Relaxed structures: amorphous SiO2/HfO2 with an oxide layer of 75% Sn and 25% Po

Each slab has the added oxide between SiO2 below and HfO2 above. Learned potentials melted, quenched and relaxed it. DFT then relaxed only its middle, for up to 12 steps.

A slab (Hf24O112Po2Si24Sn6), relaxed in r2SCAN:
168
Lattice="10.5 0 0 0 10.5 0 0 0 30" pbc="T T F"
O 7.487 4.775 5.474
O 4.785 4.361 5.584
O 6.222 2.207 5.747
O 2.153 3.563 5.944
O 9.976 4.324 5.908
O 9.567 6.902 5.94
Si 6.265 3.812 6.033
O 0.274 1.742 6.234
Si 8.825 5.439 6.237
O 1.538 8.068 6.16
O 9.984 9.557 6.329
O 6.051 10.086 6.307
O 8.296 1.01 6.4
Si 0.625 3.317 6.478
Si 3.409 4.463 6.467
O 2.889 5.972 6.488
O 4.306 8.141 6.564
Si 6.728 1.001 6.731
Si 10.488 8.053 6.678
Si 9.77 0.587 6.821
Si 2.859 7.511 6.928
Si 5.507 8.925 7.31
O 6.395 3.799 7.653
O 8.242 5.737 7.724
O 6.797 7.999 7.748
O 0.604 3.731 8.032
O 3.838 4.085 8.001
O 0.049 7.833 8.329
O 9.853 0.628 8.428
O 6.477 1.127 8.358
Si 7.15 6.618 8.541
O 2.609 7.785 8.512
O 4.895 9.647 8.628
Si 5.287 4.387 8.663
O 5.663 5.964 8.729
Si 1.318 8.457 9.191
O 1.711 10.053 9.151
Si 5.291 0.531 9.315
O 3.844 1.222 9.412
Si 0.56 3.35 9.587
O 1.624 2.168 9.879
O 7.831 7.117 9.902
Si 2.393 0.769 9.991
Si 9.586 1.021 9.971
O 9.64 2.665 10.032
O 5.302 3.743 10.15
O 8.134 0.376 10.209
O 0.942 4.705 10.376
O 1.085 8.022 10.703
O 5.733 0.38 10.913
O 10.457 0.393 11.17
O 8.102 4.962 11.302
Si 8.054 6.563 11.386
Si 7.277 0.43 11.541
O 2.545 0.223 11.563
Si 4.559 3.744 11.629
O 3.307 4.779 11.594
Si 1.706 4.825 11.813
O 4.086 2.282 12.047
O 9.409 7.165 12.03
Si 0.48 7.548 12.111
O 7.498 1.783 12.348
O 6.84 7.1 12.329
O 7.497 9.661 12.501
O 1.171 3.559 12.65
O 1.29 6.213 12.55
Sn 7.503 3.692 12.657
O 5.647 4.246 12.736
Hf 4.265 0.442 12.847
Sn 0.949 0.141 12.885
O 5.011 9.081 12.898
Si 6.482 8.503 13.089
O 0.608 8.739 13.19
O 8.817 3.998 14.023
O 10.431 1.343 14.075
O 2.668 0.079 14.205
Sn 0.188 3.321 14.3
O 5.168 1.229 14.373
O 6.858 8.22 14.647
O 2.365 3.018 15.195
Po 8.364 6.961 15.18
Sn 4.228 2.409 15.58
O 5.534 3.903 15.829
O 0.269 4.412 15.913
Si 2.599 10.19 15.883
O 9.329 8.411 16.051
O 1.055 10.015 16.188
Po 9.48 0.067 16.335
O 3.455 8.883 16.288
O 7.334 6.193 16.646
O 3.365 0.933 16.719
O 4.003 5.965 16.808
O 7.529 0.797 16.862
Hf 1.537 3.343 17.051
Si 4.855 4.639 17.115
O 0.055 1.87 17.217
O 3.747 3.459 17.497
Hf 3.725 7.628 17.763
O 5.703 7.678 18.412
O 9.402 10.187 18.45
O 1.411 4.793 18.49
O 5.782 4.899 18.46
O 1.773 7.571 18.472
O 9.047 7.58 18.624
Sn 7.315 6.426 18.659
O 5.324 10.272 18.703
Sn 7.119 0.926 18.751
O 1.966 2.302 18.823
O 8.95 5.106 18.764
O 1.973 10.378 18.923
Hf 0.188 6.409 19.031
Hf 3.734 1.102 19.14
Hf 0.243 1.178 19.205
O 5.689 2.227 19.202
O 8.635 2.084 19.418
O 3.74 7.963 19.913
Hf 1.967 8.908 20.232
Hf 5.532 8.872 20.17
Hf 9.007 8.911 20.186
Hf 1.994 3.811 20.266
Hf 9.035 3.824 20.291
Hf 5.276 3.903 20.275
O 7.257 7.678 20.402
O 3.664 2.585 20.534
O 0.23 7.797 20.522
O 7.301 10.285 20.503
O 0.266 2.671 20.57
O 7.161 4.722 20.71
O 3.666 5.089 20.668
O 0.231 5.168 20.721
O 0.112 10.313 20.75
O 3.747 10.344 20.76
O 1.954 3.899 22.372
O 5.456 3.896 22.37
O 8.951 3.897 22.369
O 1.958 9.148 22.376
O 5.452 9.147 22.369
O 8.953 9.146 22.372
O 1.954 1.176 22.568
O 5.452 1.175 22.569
O 8.953 1.173 22.566
O 1.954 6.427 22.566
O 5.454 6.424 22.564
O 8.954 6.425 22.566
Hf 0.203 0.063 22.857
Hf 3.702 0.061 22.858
Hf 7.201 0.062 22.854
Hf 0.203 5.314 22.854
Hf 3.704 5.312 22.852
Hf 7.203 5.312 22.853
Hf 1.953 2.649 23.956
Hf 5.453 2.649 23.957
Hf 8.952 2.65 23.954
Hf 1.955 7.898 23.958
Hf 5.454 7.899 23.954
Hf 8.954 7.899 23.957
O 0.2 3.946 24.327
O 3.704 3.944 24.328
O 7.203 3.946 24.33
O 0.202 9.194 24.332
O 3.707 9.194 24.334
O 7.201 9.195 24.329
O 0.202 1.504 24.381
O 3.701 1.502 24.383
O 7.203 1.504 24.379
O 0.204 6.753 24.38
O 3.705 6.751 24.379
O 7.204 6.753 24.378

A slab (Hf24O112Po2Si24Sn6), relaxed in r2SCAN:
168
Lattice="10.5 0 0 0 10.5 0 0 0 29" pbc="T T F"
O 8.751 1.072 5.014
O 0.899 1.515 5.13
O 9.747 3.645 5.221
O 7.981 8.925 5.291
O 6.188 0.344 5.491
O 3.649 1.097 5.545
O 9.071 6.394 5.498
Si 9.928 2.061 5.601
Si 7.746 10.481 5.731
O 7.373 4.471 5.87
Si 8.949 4.845 6.003
Si 2.13 1.106 6.129
Si 8.864 7.868 6.173
Si 5.07 1.144 6.344
O 10.311 8.581 6.252
O 5.533 2.681 6.51
O 1.906 10.106 6.705
Si 6.373 3.944 7.021
O 9.815 1.931 7.23
O 8.029 0.079 7.337
O 2.064 2.247 7.262
O 5.334 5.141 7.361
Si 0.784 9.171 7.389
O 9.45 4.824 7.56
O 8.181 7.773 7.658
O 4.922 0.519 7.844
O 1.421 7.861 8.074
Si 9.256 0.728 8.169
O 7.304 3.575 8.314
O 10.433 10.126 8.401
O 3.167 4.187 8.511
Si 4.35 5.271 8.63
Si 2.384 2.801 8.726
O 3.718 6.763 8.709
Si 8.462 4.584 8.845
Si 2.693 7.939 9.119
O 3.335 9.429 9.098
Si 4.2 0.298 9.249
Si 7.9 7.485 9.204
O 7.704 5.901 9.354
O 3.318 1.654 9.499
O 9.113 1.44 9.596
O 1.038 2.856 9.632
O 6.584 8.272 9.714
O 9.273 3.99 10.087
O 4.987 5.037 10.122
O 9.174 7.924 10.093
Si 10.062 2.59 10.244
O 5.411 0.057 10.303
O 2.125 7.804 10.638
Si 6.417 9.422 10.87
O 7.945 9.937 11.19
O 0.231 9.62 11.317
Si 9.241 8.948 11.352
Si 4.747 5.035 11.741
Si 1.624 8.879 11.745
O 10.161 2.242 11.819
O 2.757 10.069 11.91
O 3.17 5.171 12.167
O 5.8 8.78 12.201
O 5.307 3.611 12.292
O 7.551 2.256 12.505
O 5.6 6.203 12.478
O 9.156 8.16 12.747
O 5.215 0.974 12.79
Si 6.025 2.38 13.023
Si 9.067 2.484 13.021
O 2.743 2.179 13.073
O 1.423 8.127 13.157
Po 1.738 3.971 13.295
Si 5.619 7.609 13.318
O 9.396 3.964 13.533
Po 3.451 0.41 13.59
O 4.13 7.882 13.937
O 9.364 1.341 14.133
O 0.787 5.896 14.225
Hf 10.172 7.769 14.359
O 6.718 7.774 14.473
O 6.006 2.56 14.644
Hf 2.622 6.842 14.654
O 3.117 4.714 14.779
O 8.889 6.381 15.218
O 1.216 0.735 15.299
O 0.884 3.477 15.261
Si 10.091 0.613 15.359
Sn 9.759 4.623 15.432
O 9.71 9.507 15.385
O 5.583 5.588 15.646
O 1.353 8.072 15.635
Sn 4.934 3.775 15.754
O 3.281 2.603 16.107
O 8.163 3.728 16.095
Sn 7.08 6.788 16.193
O 3.488 9.682 16.591
O 2.815 6.346 16.669
O 9.358 0.999 16.801
Hf 2.1 4.305 16.811
Sn 2.367 0.968 16.998
Sn 7.471 2.217 17.055
O 0.339 5.171 17.298
O 8.515 7.889 17.289
O 5.618 2.992 17.427
O 6.081 8.082 17.415
Hf 2.272 8.213 17.492
Hf 9.774 9.35 17.64
O 6.784 0.454 17.696
O 1.265 2.545 17.81
O 1.201 10.074 17.867
O 7.341 5.787 18.128
Hf 5.045 9.65 18.089
O 3.894 0.935 18.364
O 0.485 7.798 18.377
O 3.357 4.39 18.472
O 3.83 8 18.755
O 7.779 2.785 18.948
Hf 7.413 7.843 19.13
Sn 0.238 6.035 19.306
O 8.725 9.516 19.279
Hf 4.26 2.644 19.396
Hf 4.104 5.979 19.624
Hf 7.509 0.661 19.724
Hf 0.445 2.541 19.654
O 9.934 4.234 19.663
Hf 7.448 4.655 19.715
O 6.221 9.448 19.695
O 5.474 4.303 19.876
O 2.133 6.349 20.026
O 8.986 6.71 20.078
O 9.422 1.417 20.179
O 5.769 1.611 20.209
O 2.36 2.268 20.202
O 5.926 6.782 20.16
O 0.525 0.244 21.799
O 4.026 0.239 21.797
O 7.53 0.238 21.797
O 0.532 5.495 21.804
O 4.024 5.487 21.801
O 7.526 5.489 21.799
O 0.528 2.772 21.99
O 4.027 2.765 21.994
O 7.529 2.765 21.993
O 0.529 8.02 21.993
O 4.027 8.014 21.995
O 7.529 8.015 21.994
Hf 2.275 1.654 22.279
Hf 5.777 1.652 22.281
Hf 9.279 1.652 22.282
Hf 2.277 6.902 22.288
Hf 5.777 6.901 22.284
Hf 9.28 6.903 22.283
Hf 0.528 4.238 23.385
Hf 4.027 4.237 23.384
Hf 7.528 4.236 23.382
Hf 0.529 9.49 23.383
Hf 4.029 9.488 23.381
Hf 7.529 9.488 23.382
O 2.276 0.282 23.752
O 5.777 0.28 23.753
O 9.276 0.281 23.757
O 2.276 3.088 23.808
O 5.778 3.088 23.807
O 9.28 3.089 23.81
O 2.278 5.531 23.764
O 5.776 5.529 23.757
O 9.275 5.53 23.754
O 2.278 8.342 23.811
O 5.778 8.339 23.808
O 9.279 8.339 23.81

A slab (Hf24O112Po2Si24Sn6), relaxed in r2SCAN:
168
Lattice="10.5 0 0 0 10.5 0 0 0 30" pbc="T T F"
O 8.5 3.417 5.158
O 6.526 1.433 5.676
Si 7.221 2.867 6.077
O 3.839 0.305 6.246
O 5.876 3.805 6.29
Si 9.366 3.855 6.547
Si 5.399 0.698 6.643
O 9.153 5.465 6.7
O 0.466 3.497 6.767
O 6.089 9.77 6.91
O 1.533 9.385 7.097
Si 2.679 0.043 7.394
O 8.234 2.994 7.43
O 3.312 3.668 7.391
O 7.688 7.738 7.488
O 1.906 1.447 7.626
Si 4.943 3.433 7.601
Si 1.785 3.06 7.693
O 5.182 1.82 7.833
Si 8.811 6.591 7.821
O 10.291 7.312 8.013
Si 6.584 8.789 8.078
Si 1.046 8.331 8.276
O 2.461 7.602 8.719
O 5.242 8.067 8.7
O 3.459 9.999 8.74
O 5.672 4.279 8.781
O 8.081 5.749 9.018
O 7.314 9.8 9.127
O 1.367 3.552 9.189
Si 3.756 8.474 9.271
O 0.505 9.265 9.49
O 3.397 4.955 9.917
Si 4.963 4.627 10.206
O 8.004 1.427 10.501
Si 1.978 4.397 10.473
Si 7.574 5.389 10.509
Si 7.646 10.37 10.596
O 7.792 3.826 10.698
O 5.996 5.811 10.662
O 3.864 8.18 10.837
Si 0.039 9.32 10.998
O 1.099 5.625 11.168
O 9.025 9.773 11.188
O 5.009 3.455 11.335
Si 8.471 2.614 11.484
O 6.453 9.987 11.615
O 10.077 2.891 11.651
O 10.39 7.859 11.685
O 1.14 10.222 11.742
O 2.111 3.376 11.761
O 8.253 5.973 11.867
O 3.744 5.797 12.325
Si 0.923 6.779 12.326
Si 3.762 7.418 12.267
Si 0.818 3.02 12.707
O 2.217 7.668 12.7
O 7.949 2.367 13.005
Sn 4.618 4.247 13.083
O 4.9 7.966 13.226
Si 1.45 0.059 13.294
Si 7.649 5.89 13.392
Sn 6.456 9.138 13.367
O 0.964 1.605 13.471
O 6.255 5.145 13.633
O 7.695 7.526 13.699
O 2.978 10.446 13.74
O 0.175 6.603 13.785
O 0.63 4.053 13.927
O 8.245 9.931 14.053
Sn 9.568 8.339 14.219
O 0.468 9.698 14.254
O 3.986 3.001 14.418
O 8.577 5.267 14.519
Po 8.859 1.542 14.711
O 5.631 9.875 14.986
O 6.994 1.862 15.455
Hf 10.289 5.007 15.466
O 3.443 5.251 15.553
Hf 3.579 10.089 15.59
O 3.055 8.271 15.848
Si 3.667 3.687 15.89
O 9.349 3.257 16.024
O 9.738 7.55 16.018
O 2.12 0.516 16.543
O 7.21 8.151 16.517
O 8.645 0.184 16.64
O 2.312 3.08 16.555
Po 7.011 3.565 16.74
Sn 6.717 10.073 16.706
O 4.942 3.416 16.871
Hf 3.025 6.689 16.909
O 4.946 0.498 17.001
O 1.111 5.646 17.045
Si 8.513 7.408 17.089
O 8.465 5.755 17.271
Si 1.937 1.782 17.502
O 4.788 6.474 17.702
O 0.449 1.989 18.136
O 7.385 2.115 18.188
Sn 9.19 1.027 18.382
O 8.814 7.793 18.634
O 3.064 1.797 18.706
O 3.421 9.459 18.721
O 6.471 9.835 18.797
O 6.742 4.384 18.918
Sn 4.662 0.411 18.991
O 10.077 4.235 19.044
O 2.3 7.147 18.966
O 10.197 10.024 18.998
O 3.191 4.585 19.127
Hf 1.263 5.434 19.136
Hf 5.103 5.653 19.445
Hf 8.616 5.693 19.364
O 6.95 6.654 20.002
O 10.345 6.586 20.117
O 5.126 1.903 20.205
O 8.693 1.796 20.264
Hf 10.056 8.631 20.315
Hf 6.889 2.96 20.4
Hf 3.093 8.459 20.353
Hf 3.195 3.014 20.46
Hf 6.499 8.53 20.475
Hf 10.416 2.895 20.601
O 4.679 7.218 20.573
O 1.535 1.89 20.777
O 4.833 9.722 20.93
O 5.002 4.239 20.986
O 8.355 4.348 20.993
O 1.433 4.396 20.954
O 1.359 9.262 20.988
O 8.297 9.327 20.992
O 3.139 3.125 22.619
O 6.636 3.128 22.622
O 10.142 3.132 22.618
O 3.141 8.376 22.61
O 6.641 8.38 22.615
O 10.14 8.382 22.619
O 3.142 0.403 22.813
O 6.643 0.408 22.808
O 10.142 0.408 22.805
O 3.14 5.651 22.806
O 6.642 5.655 22.809
O 10.139 5.659 22.816
Hf 1.387 4.54 23.101
Hf 4.89 4.536 23.1
Hf 8.391 4.542 23.103
Hf 1.391 9.79 23.097
Hf 4.892 9.79 23.097
Hf 8.392 9.791 23.097
Hf 3.141 1.874 24.203
Hf 6.642 1.873 24.203
Hf 10.142 1.875 24.199
Hf 3.142 7.124 24.194
Hf 6.642 7.127 24.198
Hf 10.141 7.129 24.204
O 1.39 0.725 24.626
O 4.894 0.727 24.624
O 8.392 0.726 24.625
O 1.387 3.167 24.576
O 4.886 3.169 24.579
O 8.393 3.167 24.573
O 1.393 5.978 24.627
O 4.891 5.977 24.621
O 8.389 5.979 24.632
O 1.393 8.419 24.57
O 4.89 8.418 24.569
O 8.39 8.421 24.571

A slab (Hf24O112Po2Si24Sn6), relaxed in r2SCAN:
168
Lattice="10.5 0 0 0 10.5 0 0 0 29" pbc="T T F"
O 1.021 2.878 5.088
O 8.848 3.365 5.067
O 9.662 0.844 5.218
O 8.934 8.699 5.215
O 3.728 3.622 5.253
O 1.872 5.429 5.274
O 8.555 5.945 5.297
O 6.349 4.383 5.549
O 5.6 1.878 5.556
Si 10.038 2.383 5.607
Si 2.183 3.877 5.683
Si 7.954 4.515 5.814
O 3.03 7.819 5.902
Si 8.817 10.15 5.95
Si 5.149 3.364 6.001
Si 9.135 7.288 6.016
O 4.617 9.996 6.07
O 7.244 10.468 6.066
Si 1.817 6.752 6.229
O 0.26 7.228 6.194
Si 5.798 0.552 6.446
Si 4.233 8.568 6.736
O 5.679 7.827 6.931
O 10.024 2.492 7.235
O 2.139 3.711 7.304
O 8.171 4.303 7.429
O 8.223 7.359 7.375
O 9.385 9.998 7.451
O 4.959 3.397 7.629
O 2.187 6.271 7.741
O 5.723 0.973 8.028
Si 6.803 7.678 8.1
Si 9.48 3.697 8.177
O 1.15 9.013 8.248
O 0.044 4.913 8.28
Si 1.66 4.864 8.336
O 3.749 8.803 8.25
Si 10.202 9.527 8.732
Si 5.378 2.381 8.81
O 6.303 6.486 9.102
O 6.998 8.945 9.121
Si 2.495 9.276 9.124
O 2.58 0.39 9.216
O 9.286 3.067 9.629
O 9.471 8.376 9.642
O 10.327 0.245 9.826
O 4.13 2.323 9.812
O 6.541 2.936 9.813
O 2.144 4.625 9.835
Si 3.059 1.307 10.436
Si 8.036 8.647 10.353
O 2.494 8.63 10.586
Si 6.122 6.602 10.729
O 1.833 2.225 10.971
Si 9.411 3.215 11.223
Si 1.749 3.825 11.174
O 7.525 7.371 11.203
Si 9.742 0.219 11.329
Si 6.519 3.607 11.318
O 5.899 5.106 11.308
O 4.917 7.496 11.253
O 8.229 10.005 11.263
O 3.7 0.474 11.648
O 0.207 4.091 11.626
O 8.07 3.882 11.784
O 9.459 1.716 11.878
Sn 3.923 9.032 11.935
O 2.809 4.343 12.266
O 5.847 2.635 12.422
O 0.144 9.908 12.391
O 5.578 9.701 13.046
Po 6.743 0.725 13.355
O 3.036 8.48 13.582
Po 3.352 3.748 14.122
O 2.148 2.16 14.233
Sn 10.063 9.37 14.191
O 8.232 9.98 14.243
O 2.095 5.199 14.725
Sn 2.236 7.144 14.653
O 0.348 7.644 14.682
O 5.65 1.637 15.13
O 10.422 3.54 15.146
O 5.336 5.363 15.454
O 0.365 0.004 15.573
Sn 0.809 1.869 15.644
O 7.788 3.177 16.204
Sn 9.182 4.591 16.164
Hf 5.81 3.613 16.333
O 3.443 7.138 16.262
O 8.645 6.394 16.396
Si 5.505 0.734 16.525
O 3.684 3.357 16.496
Si 4.912 6.442 16.602
O 4.093 0.012 16.703
O 6.843 10.38 16.723
O 6.163 7.276 17.12
O 1.309 1.855 17.541
O 5.666 2.008 17.639
O 4.358 5.583 17.943
O 6.623 4.514 17.988
O 9.333 8.541 18.001
O 9.301 1.483 18.101
O 1.672 5.008 18.139
O 1.565 8.431 18.058
O 9.383 4.46 18.162
Hf 7.903 7.016 18.216
Hf 8.171 10.253 18.206
Sn 2.667 3.218 18.262
Hf 2.961 10.047 18.332
O 4.045 8.372 18.41
Hf 2.68 6.784 18.526
Hf 7.889 2.933 18.701
O 3.424 1.447 18.833
O 7.075 8.814 19.047
O 7.081 0.994 19.356
Hf 0.126 8.497 19.594
Hf 0.157 1.448 19.66
Hf 0.165 4.952 19.691
Hf 5.421 4.964 19.695
O 1.347 10.312 19.675
Hf 5.213 1.621 19.769
O 1.247 3.161 19.834
O 6.598 6.544 19.826
Hf 5.389 8.253 19.825
O 9.262 6.687 19.935
O 3.969 3.485 19.986
O 1.254 6.732 19.967
O 6.489 3.274 20.138
O 4.382 10.148 20.128
O 9.355 10.19 20.124
O 9.23 3.136 20.221
O 3.987 6.618 20.223
O 5.175 1.463 21.84
O 10.423 1.46 21.82
O 5.173 4.962 21.839
O 10.423 4.955 21.824
O 5.176 8.457 21.838
O 10.423 8.461 21.822
O 2.647 1.459 22.027
O 7.894 1.456 22.024
O 2.649 4.955 22.03
O 7.894 4.958 22.017
O 2.65 8.46 22.029
O 7.895 8.456 22.014
Hf 3.765 3.207 22.325
Hf 9.012 3.208 22.302
Hf 3.766 6.709 22.323
Hf 9.014 6.707 22.302
Hf 3.764 10.21 22.322
Hf 9.012 10.207 22.301
Hf 1.171 1.457 23.41
Hf 6.43 1.455 23.421
Hf 1.175 4.954 23.412
Hf 6.431 4.957 23.419
Hf 1.175 8.458 23.41
Hf 6.432 8.454 23.417
O 2.322 3.204 23.846
O 5.136 3.211 23.799
O 7.579 3.208 23.835
O 10.38 3.206 23.777
O 2.321 6.707 23.839
O 5.135 6.708 23.798
O 7.579 6.707 23.833
O 10.382 6.708 23.776
O 2.32 10.207 23.843
O 5.135 10.21 23.794
O 7.578 10.201 23.835
O 10.379 10.213 23.776

A slab (Hf24O112Po2Si24Sn6), relaxed in r2SCAN:
168
Lattice="10.5 0 0 0 10.5 0 0 0 30" pbc="T T F"
O 0.058 4.29 5.417
O 0.013 8.662 5.409
O 9.067 2.102 5.526
O 8.322 10.027 5.488
O 1.52 6.485 5.66
O 8.272 7.332 5.683
O 2.578 8.879 5.749
O 6.614 1.457 5.807
O 2.605 4.09 5.782
O 8.034 4.657 5.879
Si 9.26 3.594 6.086
Si 1.286 8.006 6.137
Si 9.034 8.709 6.059
Si 8.101 0.973 6.162
Si 1.323 4.971 6.157
O 4.821 10.1 6.172
O 4.25 2.17 6.266
O 4.728 7.453 6.303
O 4.949 4.838 6.605
Si 3.943 8.838 6.599
Si 5.319 1.043 6.662
Si 3.852 3.66 6.694
Si 8.076 6.075 6.686
Si 5.199 6.271 7.309
O 6.773 6.34 7.57
O 9.481 3.463 7.703
O 1.049 8.034 7.75
O 9.126 8.83 7.683
O 8.233 0.871 7.785
O 1.112 4.947 7.785
O 9.29 6.03 7.768
O 3.565 8.89 8.178
O 5.707 0.946 8.252
O 3.523 3.583 8.255
Si 10.117 4.784 8.407
Si 10.39 8.672 8.686
O 4.507 6.543 8.757
Si 7.152 0.854 9.004
O 1.491 1.993 9.031
O 0.507 10.104 9
Si 3.958 7.898 9.391
Si 2.849 2.884 9.529
Si 1.247 0.64 9.939
O 7.254 2.173 9.946
O 7.383 10.051 9.877
O 4.086 1.939 10.043
O 10.158 4.836 10.018
O 9.763 7.982 10.014
O 5.331 8.385 10.064
O 2.79 7.67 10.484
O 2.619 0.01 10.612
O 2.378 3.803 10.787
Si 6.343 9.296 10.835
O 5.823 4.255 11.049
Si 3.922 0.812 11.189
O 0.243 0.89 11.176
Si 6.96 3.09 11.243
Si 9.578 4.868 11.529
Si 9.042 7.984 11.47
O 5.296 10.4 11.509
O 8.308 3.919 11.581
O 7.422 8.351 11.651
O 4.445 6.325 11.896
O 9.269 6.43 11.992
Si 3.068 7.174 12.025
Si 5.247 5.027 12.355
O 9.8 9.095 12.372
O 3.606 1.624 12.543
O 6.527 2.213 12.505
O 1.912 6.11 12.523
Si 10.431 0.109 12.569
O 0.065 4.187 12.709
Sn 2.233 4.026 12.752
O 3.277 8.399 13.025
O 4.216 4.047 13.231
O 9.407 1.121 13.287
O 6.404 5.429 13.398
O 1.268 10.429 13.419
Sn 5.149 1.881 13.854
O 1.6 2.749 14.326
Sn 9.961 2.653 14.364
Po 5.939 9.168 14.382
O 4.243 0.286 14.619
Po 0.497 6.285 14.591
Hf 2.606 9.616 14.559
O 6.731 0.553 14.717
O 8.136 3.3 14.778
O 2.213 5.22 14.909
O 1.483 7.921 15.1
Hf 6.633 4.756 15.217
O 7.583 8.362 15.206
O 5.716 2.881 15.516
O 4.551 8.52 15.693
O 10.444 4.118 15.867
O 9.575 1.447 16.041
O 8.101 5.838 16.043
Hf 7.526 1.756 16.22
Sn 1.915 3.707 16.23
O 5.288 5.705 16.26
O 1.676 10.087 16.279
O 10.431 6.603 16.59
Hf 8.305 7.839 16.99
O 9.77 9.218 17.139
Hf 1.139 8.254 17.246
O 1.621 2.139 17.439
Sn 9.256 4.834 17.412
Hf 4.892 7.232 17.381
Hf 0.243 0.563 17.511
O 2.87 7.364 17.543
O 7.285 0.444 17.639
O 7.891 3.3 17.631
O 6.566 8.263 17.777
O 2.167 4.553 17.981
O 8.521 6.349 18.508
O 1.429 9.746 18.73
O 0.673 7.174 19.034
O 4.763 9.651 19.044
O 10.114 1.632 19.089
O 10.11 4.146 19.108
O 4.566 6.302 19.09
Hf 6.747 9.938 19.242
Hf 2.66 6.26 19.317
Hf 1.325 2.99 19.403
O 8.414 8.757 19.499
Hf 8.377 2.765 19.748
Sn 3.039 9.873 19.925
Hf 9.459 7.205 20.035
O 7.071 1.21 20.209
O 2.36 1.335 20.203
O 2.408 4.537 20.378
O 7.667 4.471 20.544
O 2.652 7.943 20.654
O 8.876 2.32 21.605
O 0.876 2.836 21.652
O 0.604 6.168 21.799
O 3.747 10.384 21.758
O 8.844 7.149 21.948
O 9.016 9.98 22.003
O 5.427 6.364 22.064
O 6.332 9.738 22.145
Hf 2.22 1.187 22.345
Hf 1.935 4.532 22.31
Hf 6.919 4.845 22.331
Hf 7.361 1.084 22.413
O 6.224 2.923 22.485
Hf 1.827 7.794 22.567
O 1.369 9.763 22.681
O 3.247 3.083 22.837
Hf 7.498 8.267 23.092
Hf 9.918 2.768 23.255
O 2.863 5.989 23.316
O 8.552 4.264 23.377
Hf 9.707 6.076 23.473
Hf 4.706 9.903 23.548
Hf 10.091 10.047 23.714
O 7.429 6.339 23.779
O 3.41 8.317 23.774
O 8.741 1.225 23.921
O 0.739 1.319 23.866
Hf 4.833 2.674 23.918
O 0.515 4.457 23.898
Hf 4.717 6.576 23.879
O 6.025 0.984 24.038
O 0.29 7.736 23.958
O 3.512 0.966 24.078
O 5.795 8.289 24.312
O 5.164 4.624 24.393
O 8.557 9.025 24.485
